Relaxed crystal structures

Ba7U7O24 (P1), relaxed in r2SCAN+U:
{"group": "P1", "cell": {"a": 6.172, "b": 10.714, "c": 10.671, "alpha": 70.25, "beta": 89.94, "gamma": 89.99}, "sites": [["Ba", "1a", 0, 0, 0], ["Ba", "1a", 0.0133, 0.5472, 0.4511], ["Ba", "1a", 0.4478, 0.5466, 0.9979], ["Ba", "1a", 0.4694, 0.0233, 0.4861], ["Ba", "1a", 0.5229, 0.7536, 0.2281], ["Ba", "1a", 0.9664, 0.7616, 0.774], ["Ba", "1a", 0.9789, 0.3046, 0.2202], ["U", "1a", 0.4869, 0.9123, 0.8578], ["U", "1a", 0.4884, 0.1548, 0.1072], ["U", "1a", 0.4883, 0.6475, 0.6149], ["U", "1a", 0.4927, 0.3909, 0.3708], ["U", "1a", 0.9835, 0.3976, 0.851], ["U", "1a", 0.987, 0.1568, 0.6146], ["U", "1a", 0.9882, 0.906, 0.3691], ["O", "1a", 0.0054, 0.4881, 0.9847], ["O", "1a", 0.215, 0.2633, 0.4508], ["O", "1a", 0.2095, 0.5611, 0.7334], ["O", "1a", 0.2623, 0.0493, 0.7316], ["O", "1a", 0.2187, 0.0594, 0.2449], ["O", "1a", 0.2501, 0.2638, 0.9713], ["O", "1a", 0.2335, 0.7961, 0.95], ["O", "1a", 0.2734, 0.7753, 0.4596], ["O", "1a", 0.2871, 0.5295, 0.2522], ["O", "1a", 0.4786, 0.9954, 0.0288], ["O", "1a", 0.4802, 0.5148, 0.5063], ["O", "1a", 0.4923, 0.802, 0.7055], ["O", "1a", 0.4977, 0.3054, 0.1999], ["O", "1a", 0.6842, 0.7687, 0.9753], ["O", "1a", 0.7082, 0.0349, 0.2658], ["O", "1a", 0.7445, 0.5068, 0.2785], ["O", "1a", 0.7113, 0.5425, 0.7679], ["O", "1a", 0.7202, 0.2348, 0.4702], ["O", "1a", 0.7605, 0.7496, 0.4895], ["O", "1a", 0.7738, 0.2408, 0.9947], ["O", "1a", 0.7803, 0.0166, 0.7677], ["O", "1a", 0.9731, 0.8156, 0.2352], ["O", "1a", 0.9734, 0.3295, 0.6934], ["O", "1a", 1.0003, 0.9851, 0.5199]]}

UTa2O7 (Imma), relaxed in r2SCAN+U:
{"group": "Imma", "cell": {"a": 7.329, "b": 7.457, "c": 10.452}, "sites": [["U", "4a", 0, 0, 0], ["Ta", "4b", 0, 0, 0.5], ["Ta", "4c", 0.25, 0.25, 0.25], ["O", "4e", 0, 0.25, 0.1805], ["O", "4e", 0, 0.25, 0.5538], ["O", "4e", 0, 0.25, 0.9126], ["O", "16j", 0.2026, 0.0642, 0.3799]]}

Cr2UO6 (P-31m), relaxed in r2SCAN+U:
{"group": "P-31m", "cell": {"a": 4.991, "c": 4.651}, "sites": [["Cr", "2c", "1/3", "2/3", 0], ["U", "1b", 0, 0, 0.5], ["O", "6k", 0.3405, 0, 0.2343]]}

La3U2O10 (Cm), relaxed in r2SCAN+U:
{"group": "Cm", "cell": {"a": 12.12, "b": 5.54, "c": 8.588, "beta": 132.47}, "sites": [["La", "2a", 0, 0, 0], ["La", "2a", 0.2002, 0, 0.8062], ["La", "2a", 0.5997, 0, 0.3998], ["U", "2a", 0.409, 0, 0.6114], ["U", "2a", 0.794, 0, 0.1963], ["O", "4b", 0.0935, 0.2782, 0.8939], ["O", "4b", 0.2109, 0.2515, 0.2943], ["O", "4b", 0.3091, 0.2317, 0.6843], ["O", "4b", 0.3905, 0.2628, 0.1159], ["O", "4b", 0.493, 0.2393, 0.5167]]}

Y3U2O10 (C2/m), relaxed in r2SCAN+U:
{"group": "C2/m", "cell": {"a": 11.702, "b": 5.33, "c": 8.309, "beta": 133.22}, "sites": [["Y", "2a", 0, 0, 0], ["Y", "4i", 0.3974, 0, 0.5965], ["U", "4i", 0.1973, 0, 0.7946], ["O", "4h", 0, 0.2343, 0.5], ["O", "8j", 0.1048, 0.2491, 0.8936], ["O", "8j", 0.2041, 0.2574, 0.2913]]}

FeUO4 (Pca21), relaxed in r2SCAN+U:
{"group": "Pca2_1", "cell": {"a": 11.923, "b": 4.888, "c": 5.258}, "sites": [["Fe", "4a", 0.1922, 0.2486, 0], ["U", "4a", 0.0759, 0.75, 0.4927], ["O", "4a", 0.0509, 0.4681, 0.8379], ["O", "4a", 0.0578, 0.0291, 0.1477], ["O", "4a", 0.1843, 0.9921, 0.6598], ["O", "4a", 0.1902, 0.4926, 0.3416]]}

Sr2FeUO6 (P21/c), relaxed in r2SCAN+U:
{"group": "P2_1/c", "cell": {"a": 5.847, "b": 5.932, "c": 9.982, "beta": 125.72}, "sites": [["Sr", "4e", 0.2418, 0.0419, 0.7491], ["Fe", "2a", 0, 0, 0], ["U", "2d", 0.5, 0, 0.5], ["O", "4e", 0.1754, 0.2, 0.4591], ["O", "4e", 0.2581, 0.7171, 0.4576], ["O", "4e", 0.3261, 0.0224, 0.2457]]}

LiUO3 (R3c), relaxed in r2SCAN+U:
{"group": "R3c", "cell": {"a": 5.431, "c": 15.048}, "sites": [["Li", "6a", 0, 0, 0], ["U", "6a", 0, 0, 0.2333], ["O", "18b", 0.0241, 0.3414, 0.3136]]}

Li3UO4 (I4/mmm), relaxed in r2SCAN+U:
{"group": "I4/mmm", "cell": {"a": 4.473, "c": 8.368}, "sites": [["Li", "2a", 0, 0, 0], ["Li", "4d", 0, 0.5, 0.25], ["U", "2b", 0, 0, 0.5], ["O", "4c", 0, 0.5, 0], ["O", "4e", 0, 0, 0.2601]]}
